Relaxed structures: P4/nmm BiOBr(001) on F-43m GaAs(110)

3 cells of BiOBr(001) on 2 of GaAs(110), with [100] along [1-10]; the film is strained by +1.8% and −4.1% in the plane and +2.0% along its normal. The learned potential PET-MAD placed the film on the substrate, for up to three pairs of terminations. DFT then relaxed up to 6 Å on each side of the interface, with the rest of the substrate held and the rest of the film rigid, and the same atoms of each slab alone.

The interface (24 As, 18 Bi, 18 Br, 24 Ga and 18 O atoms), relaxed in r2SCAN+rVV10:
102
Lattice="3.9949 0 0 0 11.2994 0 0 0 60.48" pbc="T T F"
As 3.987 1.229 6.525
As 3.987 6.878 6.525
Ga 1.99 2.421 7.195
Ga 1.99 8.071 7.195
Ga 3.994 0.015 8.679
Ga 3.994 5.665 8.679
As 1.995 4.246 8.779
As 1.995 9.896 8.779
As 3.994 1.387 10.745
As 3.994 7.037 10.745
Ga 1.997 2.811 10.776
Ga 1.997 8.46 10.776
Ga 0 0 12.758
As 1.998 4.237 12.758
Ga 0 5.65 12.758
As 1.998 9.887 12.758
As 0 1.412 14.756
Ga 1.998 2.825 14.756
As 0 7.062 14.756
Ga 1.998 8.475 14.756
Ga 0 0 16.753
As 1.998 4.237 16.753
Ga 0 5.65 16.753
As 1.998 9.887 16.753
As 0 1.412 18.751
Ga 1.998 2.825 18.751
As 0 7.062 18.751
Ga 1.998 8.475 18.751
Ga 0 0 20.748
As 1.998 4.237 20.748
Ga 0 5.65 20.748
As 1.998 9.887 20.748
As 0 1.412 22.745
Ga 1.998 2.825 22.745
As 0 7.062 22.745
Ga 1.998 8.475 22.745
Ga 0 5.632 24.726
As 1.997 9.874 24.745
Ga 0 11.294 24.724
As 1.997 4.213 24.763
As 0 1.433 26.722
As 3.994 7.066 26.723
Ga 1.997 2.852 26.831
Ga 1.997 8.482 26.778
Ga 3.994 10.887 28.267
Ga 3.994 5.279 28.355
As 1.997 9.691 28.911
As 1.997 4.067 28.971
Br 0.002 6.124 31.631
Br 0.002 2.254 31.694
Br 0.001 9.86 31.831
Bi 1.999 0.432 33.326
Bi 1.999 4.184 33.266
Bi 1.999 7.969 33.311
O 0.002 4.197 34.475
O 0.002 7.948 34.529
O 0.002 0.44 34.558
O 1.998 2.338 34.591
O 1.998 6.06 34.571
O 1.998 9.836 34.619
Bi 0.001 2.325 35.818
Bi 0.001 6.066 35.8
Bi 0.001 9.841 35.839
Br 1.998 0.428 37.391
Br 1.998 4.194 37.391
Br 1.998 7.961 37.391
Br 3.994 2.31 40.014
Br 3.994 6.077 40.014
Br 3.994 9.843 40.014
Bi 1.996 0.427 41.589
Bi 1.996 4.194 41.589
Bi 1.996 7.96 41.589
O 3.994 0.428 42.827
O 3.994 4.195 42.827
O 3.994 7.961 42.827
O 1.999 2.311 42.889
O 1.999 6.077 42.889
O 1.999 9.844 42.889
Bi 0.001 2.311 44.126
Bi 0.001 6.078 44.126
Bi 0.001 9.844 44.126
Br 1.998 0.428 45.703
Br 1.998 4.194 45.703
Br 1.998 7.961 45.703
Br 3.994 2.31 48.325
Br 3.994 6.077 48.325
Br 3.994 9.843 48.325
Bi 1.994 0.429 49.888
Bi 1.994 4.196 49.888
Bi 1.994 7.962 49.888
O 3.992 0.43 51.118
O 3.992 4.196 51.118
O 3.992 7.963 51.118
O 1.995 2.312 51.187
O 1.995 6.078 51.187
O 1.995 9.845 51.187
Bi 3.989 2.311 52.413
Bi 3.989 6.077 52.413
Bi 3.989 9.844 52.413
Br 1.993 0.43 54.024
Br 1.993 4.197 54.024
Br 1.993 7.963 54.024

The strained slab of P4/nmm BiOBr(001) alone (18 Bi, 18 Br and 18 O atoms), relaxed in r2SCAN+rVV10:
54
Lattice="3.9949 0 0 0 11.2994 0 0 0 35.84" pbc="T T F"
Br 0.003 2.306 6.758
Br 0.003 6.072 6.758
Br 0.003 9.839 6.758
Bi 1.999 0.422 8.36
Bi 1.999 4.188 8.36
Bi 1.999 7.955 8.36
O 0.002 0.422 9.582
O 0.002 4.189 9.582
O 0.002 7.955 9.582
O 2 2.305 9.655
O 2 6.071 9.655
O 2 9.838 9.655
Bi 0.002 2.305 10.878
Bi 0.002 6.072 10.878
Bi 0.002 9.838 10.878
Br 2 0.422 12.451
Br 2 4.188 12.451
Br 2 7.955 12.451
Br 0.001 2.304 15.074
Br 0.001 6.071 15.074
Br 0.001 9.837 15.074
Bi 1.998 0.421 16.649
Bi 1.998 4.188 16.649
Bi 1.998 7.954 16.649
O 0 0.422 17.887
O 2 2.305 17.95
O 0 4.189 17.887
O 2 6.071 17.95
O 0 7.955 17.887
O 2 9.838 17.95
Bi 0.003 2.305 19.186
Bi 0.003 6.071 19.186
Bi 0.003 9.838 19.186
Br 2 0.422 20.763
Br 2 4.188 20.763
Br 2 7.955 20.763
Br 0.001 2.304 23.385
Br 0.001 6.071 23.385
Br 0.001 9.837 23.385
Bi 1.995 0.423 24.948
Bi 1.995 4.19 24.948
Bi 1.995 7.956 24.948
O 3.994 0.424 26.178
O 1.997 2.306 26.247
O 3.994 4.19 26.178
O 1.997 6.072 26.247
O 3.994 7.957 26.178
O 1.997 9.839 26.247
Bi 3.991 2.304 27.473
Bi 3.991 6.071 27.473
Bi 3.991 9.838 27.473
Br 1.995 0.424 29.084
Br 1.995 4.191 29.084
Br 1.995 7.957 29.084
